Relaxed structures from a DFT study of Ru substituting for Al at the asymmetric 35.4° grain boundary (1 -4 1)/(-11 -4 5) (Σ27) in CsCl-type RuAl

They can include metastable forms and reference structures, such as a clean host or a free molecule. Learned potentials proposed many of the starting structures, and made any amorphous part.

A form of the boundary (Al113Ru145), relaxed in r2SCAN:
258
Lattice="9.8936 0 0.0036 -4.4971 11.4477 0.0018 -4.3535 3.9663 30.9896" pbc="T T T"
Al 0 0 0
Ru 4.947 0 0
Ru -1.366 7.631 0.028
Al 3.591 7.654 0.026
Al -0.874 2.738 0.658
Ru 4.059 2.75 0.673
Al 0.888 6.581 0.718
Ru 5.847 6.571 0.705
Ru -2.271 10.386 0.736
Al 2.694 10.4 0.717
Ru 1.359 1.68 1.388
Al 6.316 1.685 1.354
Al -1.816 5.526 1.422
Ru 3.162 5.505 1.395
Al -0.02 9.347 1.429
Ru 4.945 9.342 1.467
Al 3.583 0.617 2.099
Ru 8.547 0.641 2.124
Ru 0.461 4.428 2.09
Al 5.409 4.451 2.079
Al -2.728 8.263 2.142
Ru 2.24 8.29 2.152
Al 2.723 3.371 2.755
Ru 7.676 3.363 2.755
Ru -0.472 7.235 2.843
Al 4.485 7.232 2.788
Ru 1.34 11.054 2.841
Al -3.63 11.043 2.866
Al 1.774 6.14 3.413
Al 0.038 2.276 3.468
Ru 4.96 2.288 3.45
Al 3.577 10.042 3.53
Ru 6.643 6.197 3.614
Ru -1.422 9.976 3.562
Al -0.919 5.109 4.086
Al 7.198 1.224 4.239
Ru 2.256 1.268 4.243
Al 0.82 9.039 4.191
Ru 4.001 5.188 4.261
Ru 5.732 8.92 4.399
Al 6.317 3.929 4.697
Ru 1.389 4.07 4.907
Al -1.904 7.901 4.899
Ru 3.027 7.945 4.917
Al -0.002 11.604 4.971
Ru -4.962 11.61 5.091
Al 3.676 2.897 5.432
Ru -1.293 3.017 5.523
Ru 0.466 6.895 5.516
Al -2.614 10.659 5.693
Ru 2.275 10.533 5.8
Ru 5.144 6.957 5.995
Ru -2.403 5.704 6.199
Al 0.964 1.886 6.31
Ru 2.599 5.868 6.317
Ru 5.899 1.968 6.424
Ru -0.498 9.331 6.447
Ru 4.363 9.31 6.596
Ru 5.107 4.609 6.713
Ru -0.04 4.787 6.837
Al 8.255 1.047 7.136
Ru 3.399 0.956 7.183
Ru -3.099 8.519 7.298
Ru 2.06 8.244 7.379
Ru 2.548 3.563 7.556
Ru 7.397 3.659 7.668
Al -0.973 7.009 7.663
Al 0.882 10.741 7.813
Ru -3.98 11.041 7.818
Ru 3.612 5.803 8.516
Ru 6.235 6.188 8.551
Ru 4.861 3.516 8.82
Ru 0.194 3.748 8.841
Ru 3.229 10.621 8.757
Ru 1.401 1.624 8.929
Al -1.695 10.631 8.875
Al 6.369 1.467 8.986
Al 4.545 8.377 9.043
Ru 1.079 6.288 9.239
Ru -0.239 8.605 9.231
Ru -1.242 1.956 9.895
Ru 2.411 4.147 10
Al 7.318 4.155 10.005
Al 3.651 1.812 10.088
Ru -3.097 8.939 10.097
Ru 0.512 11.192 10.206
Al 1.938 9.025 10.325
Al -4.51 11.159 10.288
Al -1.666 6.852 10.544
Ru 3.17 6.795 10.748
Ru -0.286 4.699 11.021
Al 4.725 4.675 11.049
Ru 5.938 2.412 11.244
Al 0.938 2.389 11.334
Ru -2.212 11.646 11.323
Al 2.792 11.632 11.341
Ru 4.124 9.382 11.488
Al -0.872 9.472 11.571
Ru 0.586 7.286 11.711
Al 5.551 7.324 11.781
Ru -2.967 5.165 12.157
Al 1.895 5.142 12.289
Al -1.703 2.89 12.358
Ru 3.237 2.949 12.362
Ru -4.911 12.14 12.57
Al 0.046 12.171 12.59
Al -3.533 9.947 12.699
Ru 1.413 9.984 12.721
Ru -2.159 7.798 12.941
Al 2.747 7.842 13.081
Al -0.758 5.691 13.349
Ru 4.169 5.677 13.264
Ru 0.507 3.436 13.571
Al 5.484 3.452 13.562
Al -2.628 12.658 13.71
Ru 2.325 12.668 13.734
Ru -1.302 10.478 13.925
Al 3.644 10.453 13.925
Al 0.072 8.311 14.142
Ru 5.03 8.311 14.16
Al -3.513 6.157 14.489
Ru 1.444 6.154 14.507
Ru -2.158 3.953 14.689
Al 2.804 3.969 14.708
Al -5.335 13.173 14.932
Ru -0.395 13.19 14.929
Ru -3.984 10.972 15.096
Al 0.961 10.971 15.079
Al -2.643 8.783 15.334
Ru 2.314 8.794 15.372
Ru -1.26 6.629 15.618
Al 3.697 6.64 15.656
Al 0.093 4.452 15.911
Ru 5.039 4.451 15.894
Ru 1.45 2.234 16.061
Al 6.39 2.25 16.058
Al -1.75 11.455 16.282
Ru 3.212 11.471 16.301
Ru -0.39 9.269 16.483
Al 4.567 9.266 16.501
Ru -3.975 7.113 16.83
Al 0.982 7.113 16.848
Ru 2.356 4.945 17.065
Al -2.59 4.97 17.065
Ru -1.27 2.755 17.256
Al 3.683 2.765 17.28
Al -4.43 11.971 17.428
Ru 0.547 11.987 17.419
Al 1.813 9.732 17.641
Ru -3.115 9.746 17.726
Al -1.693 7.581 17.909
Ru 3.213 7.625 18.049
Ru -0.358 5.439 18.269
Al 4.587 5.476 18.291
Al 1.009 3.253 18.4
Ru 5.965 3.284 18.42
Ru -2.183 12.474 18.628
Al 2.758 12.533 18.632
Al -0.841 10.281 18.701
Ru 4.021 10.258 18.832
Al -4.497 8.099 19.209
Ru 0.468 8.137 19.279
Al 1.926 5.951 19.419
Ru -3.07 6.041 19.502
Al -1.738 3.791 19.649
Ru 3.266 3.777 19.667
Ru -4.884 13.011 19.746
Al 0.116 13.034 19.656
Al -3.671 10.748 19.941
Ru 1.34 10.725 19.969
Ru -2.116 8.628 20.242
Al 2.72 8.571 20.446
Al 5.564 4.264 20.702
Al -0.883 6.398 20.665
Ru 0.542 4.231 20.784
Ru 4.151 6.485 20.892
Al -2.597 13.612 20.902
Al -6.264 11.268 20.985
Ru -1.357 11.276 20.99
Ru 2.296 13.467 21.095
Ru 1.293 6.818 21.759
Ru -0.025 9.135 21.751
Al -3.491 7.046 21.947
Al -5.315 13.956 22.004
Al 2.749 4.792 22.114
Ru 0.86 11.675 22.149
Ru -0.347 13.799 22.061
Ru -2.175 4.802 22.233
Ru -3.807 11.907 22.17
Ru -5.18 9.235 22.439
Ru -2.558 9.62 22.474
Ru 5.034 4.382 23.172
Al 0.172 4.682 23.177
Al 2.027 8.415 23.327
Ru -6.342 11.764 23.322
Ru -1.493 11.86 23.434
Ru -1.006 7.18 23.611
Ru 4.153 6.905 23.692
Ru -2.345 14.468 23.807
Al -7.201 14.376 23.854
Ru 1.094 10.636 24.153
Ru -4.052 10.814 24.277
Ru -3.309 6.113 24.394
Ru 1.553 6.092 24.543
Ru -4.845 13.455 24.566
Ru -1.545 9.555 24.673
Al 0.09 13.537 24.68
Ru 3.457 9.719 24.791
Ru -4.09 8.466 24.995
Ru -1.221 4.891 25.19
Al 3.668 4.764 25.297
Ru 0.588 8.528 25.473
Ru 2.348 12.406 25.466
Al -2.622 12.526 25.558
Ru 6.016 3.813 25.899
Al 1.056 3.819 26.019
Ru -1.973 7.478 26.072
Al 2.958 7.522 26.09
Ru -0.335 11.353 26.083
Al -5.263 11.495 26.292
Ru -4.678 6.503 26.591
Ru -2.946 10.235 26.729
Ru -1.201 14.155 26.747
Al 0.234 6.384 26.799
Al -6.144 14.199 26.751
Al 1.973 10.314 26.904
Ru 2.476 5.447 27.428
Ru -5.589 9.226 27.376
Al -2.522 5.381 27.46
Ru -3.906 13.135 27.54
Al 1.016 13.147 27.522
Al -0.72 9.283 27.577
Ru -0.286 4.37 28.148
Al 4.684 4.381 28.124
Ru 1.527 8.189 28.146
Al -3.431 8.191 28.202
Ru -6.621 12.06 28.235
Al -1.669 12.052 28.235
Ru -1.186 7.134 28.838
Al 3.782 7.16 28.848
Al -4.354 10.972 28.911
Ru 0.593 10.995 28.9
Ru -7.493 14.782 28.866
Al -2.529 14.806 28.891
Ru -3.89 6.081 29.523
Al 1.074 6.076 29.561
Ru -2.108 9.918 29.595
Al 2.87 9.897 29.568
Al -5.262 13.738 29.636
Ru -0.305 13.743 29.602
Al -1.639 5.023 30.272
Ru 3.325 5.037 30.254
Al 0.166 8.842 30.272
Ru -4.793 8.853 30.285
Ru -3.004 12.674 30.317
Al 1.928 12.686 30.332
Al -2.536 7.77 30.964
Ru 2.42 7.792 30.962

A form of the boundary (Al113Ru145), relaxed in r2SCAN:
258
Lattice="9.8936 0 -0.0022 -4.4971 11.4477 -0.0013 -4.4423 3.6392 30.8244" pbc="T T T"
Al 0 0 0
Ru 4.947 0 0
Ru -1.362 7.627 0.018
Al 3.586 7.645 0.014
Al -0.875 2.744 0.66
Ru 4.065 2.75 0.677
Al 0.892 6.581 0.716
Ru 5.845 6.56 0.697
Ru -2.266 10.388 0.723
Al 2.689 10.402 0.717
Ru 1.361 1.686 1.39
Al 6.321 1.687 1.369
Al -1.816 5.53 1.431
Ru 3.154 5.506 1.408
Al -0.024 9.343 1.429
Ru 4.936 9.336 1.443
Al 3.585 0.616 2.098
Ru 8.558 0.654 2.117
Ru 0.451 4.44 2.095
Al 5.417 4.444 2.089
Al -2.723 8.252 2.112
Ru 2.23 8.284 2.153
Al 2.73 3.369 2.765
Ru 7.699 3.377 2.77
Ru -0.479 7.222 2.848
Al 4.484 7.216 2.76
Ru 1.334 11.049 2.846
Al -3.627 11.051 2.843
Al 0.047 2.292 3.488
Ru 4.971 2.288 3.463
Al 1.736 6.146 3.464
Ru -1.441 9.955 3.547
Al 3.576 10.055 3.488
Ru 6.645 6.196 3.605
Ru 2.271 1.255 4.238
Al 7.239 1.261 4.222
Al -0.926 5.116 4.165
Al 0.777 9.019 4.204
Ru 4.036 5.197 4.26
Ru 5.708 8.907 4.303
Al 6.37 3.905 4.732
Ru 2.983 7.93 4.846
Ru 1.449 4.059 4.852
Al -1.917 7.883 4.912
Al -0.037 11.599 4.947
Ru -4.948 11.591 5.088
Al 3.711 2.891 5.478
Ru -1.261 2.963 5.609
Al -2.65 10.599 5.649
Ru 0.435 6.97 5.661
Ru 2.285 10.571 5.72
Ru 5.128 7.011 5.96
Al 0.999 1.873 6.263
Ru -2.435 5.774 6.285
Ru 2.691 5.925 6.334
Ru 5.899 1.878 6.404
Ru 4.318 9.372 6.447
Ru -0.569 9.339 6.495
Ru 5.149 4.645 6.686
Al 0.054 4.822 6.651
Ru 3.369 0.89 7.215
Al 8.43 1.021 7.27
Ru 2.073 8.311 7.311
Ru 2.415 3.568 7.494
Ru -2.877 8.003 7.598
Ru 7.304 3.588 7.667
Al 0.89 10.776 7.701
Ru -3.928 10.611 7.829
Al 3.733 5.692 8.497
Ru -1.263 5.979 8.47
Ru 0.055 3.51 8.6
Ru 4.789 3.276 8.651
Ru 4.645 8.298 8.698
Ru 3.208 10.531 8.709
Ru 1.198 6.092 8.764
Ru 1.319 1.44 8.859
Ru -0.376 8.272 8.867
Al -1.667 10.47 8.888
Al 6.327 1.37 8.959
Ru 6.022 6.07 9.265
Ru -1.321 1.805 9.88
Ru 2.293 3.94 9.924
Al 3.572 1.642 10.023
Al 7.26 3.958 10.002
Ru -3.136 8.797 10.108
Al 1.857 8.8 10.107
Ru 0.486 11.008 10.102
Al -4.534 11.045 10.208
Ru 3.186 6.654 10.618
Ru -0.326 4.563 10.82
Al -1.787 6.7 10.758
Al 4.609 4.471 10.951
Al 0.898 2.245 11.233
Ru 5.855 2.233 11.198
Ru 4.078 9.24 11.324
Ru -2.246 11.44 11.264
Al 2.74 11.464 11.271
Al -0.848 9.279 11.448
Ru 0.569 7.12 11.605
Al 5.473 7.141 11.691
Ru -3.091 4.983 12.116
Al 1.83 4.983 12.182
Al -1.746 2.766 12.291
Ru 3.185 2.764 12.294
Ru -4.961 11.995 12.488
Al -0.005 11.969 12.506
Al -3.62 9.804 12.645
Ru 1.393 9.797 12.615
Ru -2.222 7.684 12.937
Al 2.726 7.66 12.947
Al -0.831 5.514 13.23
Ru 4.101 5.483 13.188
Ru 0.453 3.28 13.477
Al 5.423 3.275 13.505
Al -2.677 12.494 13.635
Ru 2.273 12.496 13.649
Ru -1.345 10.294 13.846
Al 3.604 10.28 13.836
Al 0.047 8.134 14.037
Ru 4.975 8.135 14.063
Al -3.57 5.981 14.426
Ru 1.379 5.988 14.411
Ru -2.204 3.787 14.616
Al 2.739 3.793 14.629
Al -5.387 13.008 14.846
Ru -0.439 13.007 14.846
Ru -4.032 10.811 15.014
Al 0.911 10.786 14.99
Al -2.704 8.627 15.296
Ru 2.262 8.612 15.283
Ru -1.315 6.469 15.541
Al 3.651 6.453 15.528
Al 0.037 4.295 15.834
Ru 4.979 4.27 15.81
Ru 1.386 2.074 15.978
Al 6.335 2.073 15.978
Al -1.791 11.288 16.196
Ru 3.151 11.294 16.208
Ru -0.432 9.093 16.413
Al 4.517 9.1 16.398
Ru -4.028 6.946 16.762
Al 0.901 6.947 16.787
Al -2.657 4.801 16.988
Ru 2.292 4.787 16.978
Ru -1.326 2.585 17.175
Al 3.625 2.587 17.189
Al -4.476 11.806 17.319
Ru 0.494 11.8 17.347
Ru -3.153 9.598 17.636
Al 1.778 9.567 17.594
Al -1.779 7.421 17.877
Ru 3.169 7.396 17.887
Ru -0.445 5.284 18.209
Al 4.568 5.277 18.18
Al 0.952 3.112 18.318
Ru 5.908 3.085 18.336
Ru -2.238 12.317 18.53
Al 2.693 12.314 18.534
Al -0.883 10.098 18.642
Ru 4.039 10.097 18.708
Al -4.526 7.939 19.133
Ru 0.378 7.961 19.22
Al 1.796 5.802 19.377
Ru -3.13 5.84 19.5
Al -1.793 3.617 19.553
Ru 3.194 3.641 19.56
Ru -4.908 12.848 19.627
Al 0.049 12.836 19.591
Al -3.662 10.61 19.873
Ru 1.273 10.518 20.004
Al 2.734 8.381 20.067
Ru -2.239 8.427 20.206
Al 5.482 4.036 20.616
Ru 0.462 4.073 20.722
Al -0.909 6.281 20.718
Ru 4.084 6.283 20.716
Al -6.313 11.122 20.822
Al -2.625 13.439 20.801
Ru -1.345 11.141 20.9
Ru 2.269 13.276 20.944
Ru -5.074 9.011 21.559
Al 2.614 4.611 21.936
Al -5.38 13.711 21.865
Ru 1.323 6.809 21.957
Ru -0.371 13.641 21.965
Ru -2.261 4.55 22.115
Ru -3.698 6.783 22.126
Ru -0.251 8.989 22.06
Ru 0.893 11.571 22.224
Ru -3.841 11.805 22.173
Al -2.785 9.389 22.327
Ru 2.211 9.102 22.354
Ru 4.875 4.47 22.995
Al 0.058 4.305 23.123
Ru 3.825 7.078 23.226
Ru -6.356 11.493 23.157
Ru -1.467 11.512 23.33
Ru -1.126 6.769 23.513
Al -7.482 14.06 23.554
Ru -2.422 14.191 23.609
Ru -4.202 10.435 24.138
Al 0.893 10.259 24.173
Ru 1.516 5.742 24.329
Ru -3.371 5.708 24.377
Ru -4.952 13.203 24.42
Ru -1.744 9.156 24.49
Ru 3.383 9.306 24.54
Al -0.052 13.208 24.561
Ru -4.181 8.07 24.864
Ru -1.338 4.51 25.105
Al 3.597 4.481 25.175
Ru 0.512 8.111 25.163
Ru 2.208 12.118 25.215
Al -2.763 12.19 25.346
Ru 5.895 3.49 25.737
Al 0.984 3.482 25.877
Al 2.864 7.197 25.913
Ru -2.036 7.151 25.978
Ru -0.501 11.022 25.972
Al -5.422 11.176 26.092
Ru -4.761 6.174 26.521
Al 0.17 6.062 26.62
Ru -3.089 9.884 26.564
Al -6.292 13.82 26.602
Ru -1.324 13.826 26.586
Al 1.873 9.964 26.659
Ru -5.698 8.885 27.219
Al -2.628 5.026 27.336
Ru 2.388 5.126 27.278
Al 0.9 12.789 27.336
Al -0.789 8.934 27.36
Ru -4.024 12.792 27.361
Ru -0.387 4.032 27.978
Al 4.575 4.03 27.981
Ru 1.427 7.859 27.976
Al -3.536 7.864 28.065
Ru -6.751 11.704 28.054
Al -1.783 11.712 28.059
Ru -1.283 6.797 28.672
Al 3.671 6.828 28.712
Al -4.47 10.637 28.735
Ru 0.496 10.64 28.729
Ru -7.611 14.427 28.707
Al -2.637 14.464 28.726
Ru -3.988 5.745 29.381
Al 0.972 5.738 29.395
Ru -2.206 9.575 29.416
Al 2.764 9.551 29.393
Ru -0.414 13.395 29.434
Al -5.374 13.394 29.456
Al -1.742 4.679 30.107
Ru 3.213 4.693 30.101
Ru -4.898 8.521 30.127
Al 0.055 8.5 30.108
Ru -3.118 12.331 30.147
Al 1.822 12.336 30.164
Al -2.639 7.436 30.811
Ru 2.309 7.453 30.806

A form of the boundary (Al113Ru145), relaxed in r2SCAN:
258
Lattice="9.8936 0 -0.006 -4.4971 11.4477 0.0067 -4.3334 4.0844 30.9978" pbc="T T T"
Al 0 0 0
Ru 4.947 0 0
Ru -1.366 7.633 0.013
Al 3.584 7.667 0.034
Al -0.871 2.725 0.652
Ru 4.061 2.75 0.681
Al 0.886 6.592 0.724
Ru 5.838 6.571 0.708
Ru -2.266 10.392 0.736
Al 2.694 10.398 0.718
Ru 1.362 1.675 1.396
Al 6.314 1.673 1.362
Al -1.81 5.529 1.411
Ru 3.158 5.513 1.379
Al -0.015 9.339 1.424
Ru 4.941 9.345 1.461
Al 3.589 0.622 2.103
Ru 8.55 0.633 2.133
Ru 0.467 4.428 2.065
Al 5.399 4.456 2.098
Al -2.724 8.276 2.132
Ru 2.243 8.287 2.151
Ru 7.685 3.349 2.747
Al 2.727 3.38 2.767
Ru -0.461 7.232 2.84
Al 4.494 7.233 2.818
Ru 1.341 11.034 2.846
Al -3.629 11.036 2.877
Al 1.791 6.13 3.433
Al 0.047 2.282 3.475
Ru 4.961 2.284 3.46
Ru 6.719 6.186 3.571
Ru -1.394 9.979 3.556
Al 3.571 10.02 3.552
Al -0.901 5.09 4.076
Al 7.182 1.218 4.241
Ru 2.253 1.258 4.248
Ru 4.029 5.144 4.231
Al 0.831 9.013 4.229
Ru 5.753 8.972 4.35
Al 6.334 3.93 4.694
Ru 1.331 4.042 4.886
Al -1.889 7.935 4.894
Ru 3.013 7.934 4.951
Al -0.004 11.626 4.958
Ru -4.98 11.616 5.121
Al 3.643 2.924 5.44
Ru -1.328 2.998 5.525
Ru 0.392 6.877 5.564
Al 5.246 6.991 5.724
Al -2.619 10.633 5.699
Ru 2.256 10.558 5.806
Ru -2.388 5.771 6.229
Al 2.565 5.841 6.244
Al 0.948 1.889 6.311
Ru 5.854 2.001 6.423
Ru -0.497 9.33 6.513
Ru 4.3 9.324 6.624
Ru 5.117 4.713 6.684
Ru -0.116 4.755 6.837
Ru 3.336 0.958 7.147
Al 8.235 1.062 7.159
Ru -3.103 8.436 7.282
Ru 2.042 8.323 7.409
Ru 2.498 3.617 7.544
Ru 7.365 3.676 7.665
Ru -0.872 7.05 7.71
Al 0.869 10.826 7.807
Ru -3.98 10.974 7.824
Ru 3.64 5.929 8.467
Ru 6.359 6.179 8.573
Ru 4.846 3.614 8.802
Ru 3.222 10.659 8.787
Ru 1.402 1.665 8.917
Ru 0.169 3.772 8.854
Al -1.723 10.681 8.904
Al 6.345 1.545 8.999
Ru 4.56 8.399 8.973
Ru 1.028 6.335 9.281
Ru -0.278 8.683 9.323
Ru -1.256 1.995 9.901
Al 7.327 4.196 10.011
Ru 2.418 4.254 9.979
Al 3.65 1.882 10.069
Ru -3.123 8.958 10.117
Ru 0.505 11.241 10.199
Al 1.956 9.066 10.314
Al -4.496 11.229 10.267
Al -1.694 6.863 10.562
Ru 3.195 6.888 10.71
Ru -0.283 4.746 11.036
Al 4.717 4.736 11.037
Ru 5.924 2.476 11.247
Al 0.949 2.448 11.329
Ru -2.208 11.698 11.321
Al 2.773 11.702 11.361
Ru 4.139 9.463 11.457
Ru 0.568 7.352 11.703
Al -0.865 9.554 11.65
Al 5.532 7.373 11.795
Ru -2.98 5.209 12.168
Ru 3.234 3.003 12.348
Al 1.895 5.203 12.286
Al -1.712 2.934 12.363
Ru -4.909 12.192 12.563
Al 0.048 12.22 12.589
Al -3.533 10.012 12.714
Ru 1.433 10.032 12.728
Ru -2.171 7.855 12.947
Al 2.757 7.894 13.056
Ru 4.16 5.731 13.254
Al -0.766 5.755 13.352
Ru 0.501 3.495 13.569
Al 5.472 3.505 13.567
Al -2.63 12.724 13.712
Ru 2.317 12.726 13.742
Ru -1.307 10.544 13.949
Al 3.646 10.522 13.947
Al 0.068 8.372 14.148
Ru 5.024 8.372 14.154
Al -3.521 6.215 14.495
Ru 1.441 6.216 14.501
Ru -2.161 4.01 14.684
Al 2.8 4.02 14.696
Al -5.341 13.228 14.929
Ru -0.396 13.244 14.93
Ru -3.985 11.037 15.103
Al 0.961 11.024 15.085
Al -2.654 8.844 15.345
Ru 2.312 8.847 15.369
Ru -1.268 6.696 15.625
Al 3.698 6.699 15.649
Al 0.084 4.518 15.909
Ru 5.029 4.506 15.891
Ru 1.441 2.299 16.063
Al 6.385 2.315 16.064
Al -1.756 11.523 16.298
Ru 3.205 11.533 16.31
Ru -0.396 9.327 16.493
Al 4.565 9.328 16.498
Ru -3.979 7.171 16.84
Al 0.977 7.171 16.845
Al -2.602 5.021 17.047
Ru 2.351 4.999 17.045
Ru -1.272 2.817 17.252
Al 3.674 2.819 17.281
Al -4.428 12.038 17.427
Ru 0.543 12.048 17.425
Al 1.811 9.788 17.642
Ru -3.116 9.812 17.74
Al -1.712 7.649 17.937
Ru 3.215 7.688 18.046
Ru -0.389 5.511 18.266
Al 4.578 5.531 18.28
Al 0.997 3.322 18.405
Ru 5.953 3.351 18.431
Ru -2.189 12.54 18.645
Al 2.756 12.609 18.631
Al -0.85 10.34 18.708
Ru 4.025 10.334 18.826
Al -4.488 8.17 19.198
Al 1.909 5.989 19.343
Ru 0.477 8.191 19.291
Ru -3.094 6.08 19.537
Al -1.729 3.841 19.632
Ru 3.252 3.844 19.673
Ru -4.879 13.067 19.747
Al 0.096 13.095 19.665
Al -3.672 10.807 19.956
Ru 1.328 10.797 19.958
Ru -2.15 8.655 20.284
Al 2.739 8.68 20.432
Al 5.541 4.314 20.727
Al -0.911 6.477 20.68
Ru 0.54 4.302 20.795
Ru 4.168 6.585 20.877
Al -2.606 13.661 20.924
Al -6.283 11.347 20.983
Ru -1.374 11.289 21.014
Ru 2.301 13.548 21.093
Ru 1.323 6.859 21.671
Ru 0.016 9.208 21.712
Ru -3.516 7.144 22.021
Al -5.3 13.997 21.994
Al 2.768 4.862 22.09
Ru 0.875 11.771 22.14
Ru -0.357 13.878 22.076
Ru -2.178 4.884 22.206
Ru -3.801 11.929 22.191
Ru -5.315 9.364 22.421
Ru -2.595 9.614 22.527
Ru 5.025 4.569 23.17
Al 0.176 4.717 23.187
Ru 1.917 8.493 23.284
Ru -6.321 11.867 23.328
Ru -1.453 11.926 23.45
Ru -0.997 7.22 23.585
Ru 4.147 7.107 23.712
Al -7.19 14.481 23.835
Ru -2.291 14.585 23.847
Ru 1.16 10.788 24.157
Ru -4.073 10.83 24.31
Ru -3.255 6.219 24.369
Ru 1.542 6.212 24.48
Ru -4.81 13.542 24.57
Al 0.096 13.654 24.682
Al -1.521 9.702 24.75
Ru 3.433 9.772 24.765
Ru -1.212 4.985 25.187
Al 3.664 4.91 25.295
Al -4.202 8.551 25.27
Ru 0.652 8.666 25.43
Ru 2.373 12.544 25.469
Al -2.598 12.619 25.554
Ru 6.024 3.927 25.873
Al 1.049 3.917 26.035
Ru -1.969 7.609 26.042
Al 2.933 7.608 26.1
Ru -0.287 11.501 26.108
Al -5.29 11.613 26.3
Ru -4.709 6.571 26.644
Ru -1.208 14.285 26.746
Al 0.213 6.53 26.765
Ru -2.985 10.399 26.762
Al -6.138 14.325 26.753
Al 1.945 10.453 26.917
Al -2.527 5.523 27.442
Ru 2.438 5.564 27.438
Ru -5.675 9.357 27.423
Ru -3.916 13.259 27.534
Al 0.997 13.261 27.519
Al -0.746 9.413 27.561
Ru -0.297 4.509 28.148
Al 4.674 4.507 28.117
Al -3.449 8.31 28.176
Ru 1.505 8.311 28.153
Ru -6.64 12.194 28.247
Al -1.683 12.163 28.227
Ru -1.199 7.256 28.843
Al 3.769 7.267 28.862
Al -4.354 11.087 28.896
Ru 0.578 11.115 28.929
Ru -7.505 14.91 28.86
Al -2.544 14.921 28.891
Ru -3.896 6.198 29.533
Al 1.059 6.204 29.57
Ru -2.114 10.03 29.615
Al 2.854 10.014 29.583
Al -5.27 13.87 29.632
Ru -0.318 13.868 29.598
Al -1.65 5.145 30.276
Ru 3.31 5.151 30.257
Ru -4.793 8.972 30.286
Al 0.159 8.951 30.269
Ru -3.017 12.793 30.312
Al 1.915 12.818 30.342
Al -2.54 7.876 30.96
Ru 2.41 7.91 30.981
